Relaxed structures: Fm-3m Cu(111) on R-3m NaLuS2(0001)

9 cells of Cu(111) on 4 of NaLuS2(0001), with [1-10] along [1-210]; the film is strained by +2.1% and +2.1% in the plane and −1.4% along its normal. The learned potential PET-MAD placed the film on the substrate, for up to three pairs of terminations. DFT then relaxed up to 6 Å on each side of the interface, with the rest of the substrate held and the rest of the film rigid, and the same atoms of each slab alone.

The interface (Cu54Lu12Na12S24), relaxed in r2SCAN+rVV10:
102
Lattice="-7.7297 0 0 3.8648 -6.6941 0 0 0 44.8" pbc="T T F"
Na -1.958 -3.361 6.669
Na -3.891 -0.014 6.669
S 0.003 -4.46 8.038
S -1.93 -1.113 8.038
S -3.872 -4.465 8.079
S -5.805 -1.118 8.079
Lu 1.946 -5.572 9.537
Lu 0.013 -2.224 9.537
Lu -1.957 -5.589 9.565
Lu -3.889 -2.242 9.565
S 0.012 -6.685 11.033
S 1.918 -3.354 11.039
S -1.921 -3.338 11.033
S -0.014 -0.007 11.039
Na -3.865 -4.463 12.815
Na 0 -4.463 12.815
Na -5.797 -1.116 12.815
Na -1.932 -1.116 12.815
S -1.932 -5.578 14.606
S 1.932 -5.578 14.606
S -3.865 -2.231 14.606
S 0 -2.231 14.606
Lu -1.932 -3.347 16.084
Lu 1.932 -3.347 16.084
Lu -3.865 0 16.084
Lu 0 0 16.084
S -3.865 -4.463 17.562
S 0 -4.463 17.562
S -5.797 -1.116 17.562
S -1.932 -1.116 17.562
Na -1.932 -5.578 19.353
Na 1.932 -5.578 19.353
Na -3.865 -2.231 19.353
Na 0 -2.231 19.353
S -5.792 -3.343 21.149
S -3.858 -6.691 21.15
S -1.937 -3.349 21.165
S -3.87 -0.003 21.166
Lu -3.885 -4.474 22.643
Lu 0.021 -4.451 22.635
Lu -5.817 -1.128 22.644
Lu -1.911 -1.104 22.636
S -1.946 -5.586 24.1
S 1.947 -5.569 24.108
S -3.877 -2.239 24.101
S 0.014 -2.224 24.111
Na 0.008 -6.684 25.519
Na -1.923 -3.346 25.524
Cu -3.895 -4.66 28.049
Cu 1.243 -4.676 28.043
Cu -5.184 -2.429 28.041
Cu -0.049 -2.437 28.034
Cu -6.473 -0.197 28.044
Cu -1.34 -0.204 28.046
Cu -1.326 -4.681 28.105
Cu -2.632 -2.422 28.132
Cu -3.911 -0.21 28.2
Cu -3.903 -6.153 30.047
Cu -5.192 -3.921 30.045
Cu -6.48 -1.69 30.041
Cu -1.348 -6.152 30.108
Cu 1.27 -6.141 30.089
Cu -2.621 -3.929 30.085
Cu -0.03 -3.917 30.062
Cu -3.917 -1.709 30.115
Cu -1.316 -1.683 30.069
Cu -2.627 -5.407 32.1
Cu -0.04 -5.403 32.093
Cu 2.541 -5.402 32.09
Cu -3.911 -3.184 32.101
Cu -1.328 -3.174 32.087
Cu 1.249 -3.172 32.082
Cu -5.204 -0.947 32.102
Cu -2.615 -0.943 32.095
Cu -0.038 -0.942 32.084
Cu -3.905 -4.663 34.115
Cu -1.328 -4.663 34.115
Cu 1.249 -4.663 34.115
Cu -5.193 -2.432 34.115
Cu -2.616 -2.432 34.115
Cu -0.04 -2.432 34.115
Cu -6.481 -0.201 34.115
Cu -3.905 -0.201 34.115
Cu -1.328 -0.201 34.115
Cu -3.908 -6.156 36.122
Cu -1.332 -6.156 36.122
Cu 1.245 -6.156 36.122
Cu -5.197 -3.924 36.122
Cu -2.62 -3.924 36.122
Cu -0.044 -3.924 36.122
Cu -6.485 -1.693 36.122
Cu -3.908 -1.693 36.122
Cu -1.332 -1.693 36.122
Cu -2.619 -5.41 38.118
Cu -0.043 -5.41 38.118
Cu 2.534 -5.41 38.118
Cu -3.907 -3.179 38.118
Cu -1.331 -3.179 38.118
Cu 1.246 -3.179 38.118
Cu -5.196 -0.947 38.118
Cu -2.619 -0.947 38.118
Cu -0.043 -0.947 38.118

The strained slab of Fm-3m Cu(111) alone (Cu54), relaxed in r2SCAN+rVV10:
54
Lattice="-7.7297 0 0 3.8648 -6.6941 0 0 0 23.04" pbc="T T F"
Cu -3.903 -4.666 6.515
Cu -1.328 -4.667 6.515
Cu 1.249 -4.666 6.515
Cu -5.192 -2.435 6.515
Cu -2.616 -2.435 6.514
Cu -0.039 -2.435 6.515
Cu -6.481 -0.203 6.515
Cu -3.905 -0.204 6.514
Cu -1.328 -0.203 6.515
Cu -3.904 -6.153 8.511
Cu -1.328 -6.153 8.51
Cu 1.249 -6.153 8.511
Cu -5.192 -3.922 8.511
Cu -2.615 -3.921 8.511
Cu -0.039 -3.921 8.511
Cu -6.48 -1.69 8.511
Cu -3.904 -1.69 8.511
Cu -1.328 -1.69 8.51
Cu -2.616 -5.406 10.517
Cu -0.039 -5.406 10.517
Cu 2.537 -5.406 10.517
Cu -3.904 -3.175 10.517
Cu -1.328 -3.174 10.517
Cu 1.249 -3.175 10.517
Cu -5.192 -0.943 10.517
Cu -2.616 -0.944 10.517
Cu -0.039 -0.943 10.517
Cu -3.904 -4.66 12.523
Cu -1.327 -4.66 12.523
Cu 1.249 -4.66 12.523
Cu -5.192 -2.429 12.523
Cu -2.616 -2.429 12.523
Cu -0.039 -2.429 12.523
Cu -6.481 -0.197 12.523
Cu -3.904 -0.197 12.523
Cu -1.327 -0.197 12.523
Cu -3.908 -6.152 14.53
Cu -1.331 -6.152 14.53
Cu 1.245 -6.152 14.53
Cu -5.196 -3.921 14.53
Cu -2.619 -3.921 14.53
Cu -0.043 -3.921 14.53
Cu -6.484 -1.69 14.53
Cu -3.908 -1.69 14.53
Cu -1.331 -1.69 14.53
Cu -2.618 -5.406 16.526
Cu -0.042 -5.406 16.526
Cu 2.535 -5.406 16.526
Cu -3.907 -3.175 16.526
Cu -1.33 -3.175 16.526
Cu 1.246 -3.175 16.526
Cu -5.195 -0.944 16.526
Cu -2.618 -0.944 16.526
Cu -0.042 -0.944 16.526
